Relaxed structures: Zr(0001) on Ta2C(0001) (anti-CdI2 structure)

The metal film is strained to fit the substrate, and the learned potential PET-MAD placed it. DFT then relaxed the substrate's upper half and the film's two nearest planes, with the rest of the film rigid.

The interface (26 C, 52 Ta and 48 Zr atoms), relaxed in r2SCAN+rVV10:
126
Lattice="3.1028 -10.7485 0 10.8599 -2.6871 0 0 0 28.7615" pbc="T T F"
Ta 12.413 -12.541 5.5
Ta 4.656 -9.853 5.5
Ta 7.758 -9.854 5.5
Ta 10.861 -9.854 5.5
Ta 3.104 -7.166 5.5
Ta 6.207 -7.166 5.5
Ta 9.31 -7.166 5.5
Ta 1.553 -4.479 5.5
Ta 4.656 -4.479 5.5
Ta 7.758 -4.479 5.5
Ta 10.861 -4.479 5.5
Ta 3.104 -1.792 5.5
Ta 6.207 -1.792 5.5
C 6.206 -10.749 6.71
C 9.309 -10.749 6.71
C 12.412 -10.749 6.71
C 4.655 -8.062 6.71
C 7.758 -8.062 6.71
C 10.861 -8.062 6.71
C 3.103 -5.375 6.71
C 6.206 -5.375 6.71
C 9.309 -5.375 6.71
C 1.552 -2.687 6.71
C 4.655 -2.688 6.71
C 7.758 -2.688 6.71
C 0.001 0 6.71
Ta 7.757 -11.644 7.956
Ta 10.86 -11.644 7.956
Ta 3.103 -8.957 7.956
Ta 6.206 -8.957 7.956
Ta 9.309 -8.957 7.956
Ta 12.411 -8.957 7.956
Ta 4.654 -6.27 7.956
Ta 7.757 -6.27 7.956
Ta 10.86 -6.27 7.956
Ta 3.103 -3.583 7.956
Ta 6.206 -3.583 7.956
Ta 9.309 -3.583 7.956
Ta 1.551 -0.896 7.956
Ta 12.42 -12.54 10.427
Ta 7.77 -9.862 10.421
Ta 10.856 -9.858 10.427
Ta 4.674 -9.846 10.43
Ta 3.101 -7.156 10.427
Ta 6.209 -7.166 10.416
Ta 9.309 -7.162 10.416
Ta 1.538 -4.464 10.43
Ta 4.64 -4.482 10.421
Ta 7.755 -4.479 10.417
Ta 10.863 -4.462 10.421
Ta 3.104 -1.79 10.433
Ta 6.203 -1.809 10.43
C 7.782 -8.065 11.628
C 6.19 -5.393 11.629
C 9.3 -5.35 11.629
C 9.333 -10.769 11.666
C 3.111 -10.717 11.666
C 6.25 -10.744 11.675
C 12.412 -10.747 11.661
C 4.676 -8.065 11.654
C 10.855 -8.039 11.652
C 3.073 -5.38 11.666
C 4.636 -2.724 11.676
C 7.743 -2.703 11.655
C 1.528 -2.649 11.675
Ta 7.82 -11.703 12.898
Ta 10.891 -11.688 12.927
Ta 9.341 -8.976 12.907
Ta 12.359 -8.957 12.926
Ta 3.128 -8.909 12.927
Ta 6.275 -8.935 12.909
Ta 4.62 -6.285 12.909
Ta 7.757 -6.27 12.881
Ta 10.809 -6.219 12.908
Ta 6.189 -3.652 12.909
Ta 3.02 -3.6 12.897
Ta 9.313 -3.547 12.909
Ta 1.576 -0.81 12.899
Zr 12.845 -12.6 15.453
Zr 10.585 -10.21 15.454
Zr 4.955 -9.042 15.503
Zr 8.211 -8.031 15.46
Zr 11.54 -7.319 15.504
Zr 2.925 -6.773 15.452
Zr 6.006 -5.805 15.462
Zr 9.034 -5 15.461
Zr 6.76 -2.473 15.506
Zr 7.343 -11.032 15.573
Zr 3.842 -3.564 15.573
Zr 1.2 -1.57 15.568
Zr 6.443 -7.609 18.037
Zr 9.558 -6.743 18.035
Zr 7.25 -4.477 18.037
Zr 11.124 -12.077 18.106
Zr 5.654 -10.754 18.073
Zr 8.764 -9.851 18.068
Zr 11.899 -8.985 18.105
Zr 3.331 -8.516 18.106
Zr 4.147 -5.37 18.069
Zr 10.337 -3.611 18.068
Zr 1.815 -3.165 18.072
Zr 4.92 -2.226 18.073
Zr 12.921 -12.547 20.681
Zr 7.491 -11.203 20.681
Zr 10.594 -10.308 20.681
Zr 5.164 -8.964 20.681
Zr 8.267 -8.068 20.681
Zr 11.369 -7.173 20.681
Zr 2.837 -6.725 20.681
Zr 5.939 -5.829 20.681
Zr 9.042 -4.933 20.681
Zr 3.612 -3.59 20.681
Zr 6.715 -2.694 20.681
Zr 1.285 -1.35 20.681
Zr 11.111 -12.099 23.25
Zr 5.681 -10.755 23.25
Zr 8.784 -9.86 23.25
Zr 11.886 -8.964 23.25
Zr 3.354 -8.516 23.25
Zr 6.457 -7.621 23.25
Zr 9.559 -6.725 23.25
Zr 4.129 -5.381 23.25
Zr 7.232 -4.486 23.25
Zr 10.335 -3.59 23.25
Zr 1.802 -3.142 23.25
Zr 4.905 -2.246 23.25

The substrate's slab alone (26 C and 52 Ta atoms), relaxed in r2SCAN+rVV10:
78
Lattice="3.1028 -10.7485 0 10.8599 -2.6871 0 0 0 28.7615" pbc="T T F"
Ta 12.413 -12.541 5.5
Ta 4.656 -9.853 5.5
Ta 7.758 -9.854 5.5
Ta 10.861 -9.854 5.5
Ta 3.104 -7.166 5.5
Ta 6.207 -7.166 5.5
Ta 9.31 -7.166 5.5
Ta 1.553 -4.479 5.5
Ta 4.656 -4.479 5.5
Ta 7.758 -4.479 5.5
Ta 10.861 -4.479 5.5
Ta 3.104 -1.792 5.5
Ta 6.207 -1.792 5.5
C 6.206 -10.749 6.71
C 9.309 -10.749 6.71
C 12.412 -10.749 6.71
C 4.655 -8.062 6.71
C 7.758 -8.062 6.71
C 10.861 -8.062 6.71
C 3.103 -5.375 6.71
C 6.206 -5.375 6.71
C 9.309 -5.375 6.71
C 1.552 -2.687 6.71
C 4.655 -2.688 6.71
C 7.758 -2.688 6.71
C 0.001 0 6.71
Ta 7.757 -11.644 7.956
Ta 10.86 -11.644 7.956
Ta 3.103 -8.957 7.956
Ta 6.206 -8.957 7.956
Ta 9.309 -8.957 7.956
Ta 12.411 -8.957 7.956
Ta 4.654 -6.27 7.956
Ta 7.757 -6.27 7.956
Ta 10.86 -6.27 7.956
Ta 3.103 -3.583 7.956
Ta 6.206 -3.583 7.956
Ta 9.309 -3.583 7.956
Ta 1.551 -0.896 7.956
Ta 12.413 -12.539 10.43
Ta 4.656 -9.852 10.43
Ta 7.759 -9.852 10.43
Ta 10.861 -9.852 10.43
Ta 3.104 -7.165 10.43
Ta 6.207 -7.165 10.43
Ta 9.31 -7.165 10.43
Ta 1.553 -4.478 10.43
Ta 4.656 -4.478 10.43
Ta 7.759 -4.478 10.43
Ta 10.861 -4.478 10.43
Ta 3.104 -1.791 10.43
Ta 6.207 -1.791 10.43
C 3.104 -10.748 11.673
C 6.207 -10.748 11.673
C 9.31 -10.748 11.673
C 12.413 -10.748 11.673
C 4.656 -8.061 11.673
C 7.758 -8.061 11.673
C 10.861 -8.061 11.673
C 3.104 -5.373 11.673
C 6.207 -5.373 11.673
C 9.31 -5.373 11.673
C 1.553 -2.686 11.673
C 4.656 -2.686 11.673
C 7.758 -2.686 11.673
Ta 7.758 -11.643 12.883
Ta 10.861 -11.643 12.883
Ta 3.104 -8.956 12.883
Ta 6.207 -8.956 12.883
Ta 9.31 -8.956 12.883
Ta 12.413 -8.956 12.883
Ta 4.656 -6.269 12.883
Ta 7.758 -6.269 12.883
Ta 10.861 -6.269 12.883
Ta 3.104 -3.582 12.883
Ta 6.207 -3.582 12.883
Ta 9.31 -3.582 12.883
Ta 1.553 -0.895 12.883

The strained film alone (48 Zr atoms), relaxed in r2SCAN+rVV10:
48
Lattice="3.1028 -10.7485 0 10.8599 -2.6871 0 0 0 28.7615" pbc="T T F"
Zr 12.651 -12.508 15.168
Zr 7.221 -11.164 15.168
Zr 10.324 -10.268 15.168
Zr 4.894 -8.925 15.168
Zr 7.997 -8.029 15.168
Zr 11.099 -7.133 15.168
Zr 2.567 -6.685 15.168
Zr 5.67 -5.79 15.168
Zr 8.772 -4.894 15.168
Zr 3.342 -3.55 15.168
Zr 6.445 -2.655 15.168
Zr 1.015 -1.311 15.168
Zr 10.841 -12.059 17.594
Zr 5.411 -10.715 17.594
Zr 8.514 -9.82 17.594
Zr 11.616 -8.924 17.594
Zr 3.084 -8.476 17.594
Zr 6.186 -7.58 17.594
Zr 9.289 -6.685 17.594
Zr 3.859 -5.341 17.594
Zr 6.962 -4.445 17.594
Zr 10.065 -3.55 17.594
Zr 1.532 -3.102 17.594
Zr 4.635 -2.206 17.594
Zr 12.649 -12.511 20.263
Zr 7.219 -11.168 20.263
Zr 10.322 -10.272 20.263
Zr 4.892 -8.928 20.263
Zr 7.995 -8.033 20.263
Zr 11.097 -7.137 20.263
Zr 2.565 -6.689 20.263
Zr 5.667 -5.793 20.263
Zr 8.77 -4.898 20.263
Zr 3.34 -3.554 20.263
Zr 6.443 -2.659 20.263
Zr 1.013 -1.315 20.263
Zr 10.839 -12.063 22.832
Zr 5.409 -10.72 22.832
Zr 8.512 -9.824 22.832
Zr 11.614 -8.928 22.832
Zr 3.082 -8.481 22.832
Zr 6.185 -7.585 22.832
Zr 9.287 -6.689 22.832
Zr 3.857 -5.346 22.832
Zr 6.96 -4.45 22.832
Zr 10.063 -3.554 22.832
Zr 1.53 -3.106 22.832
Zr 4.633 -2.211 22.832
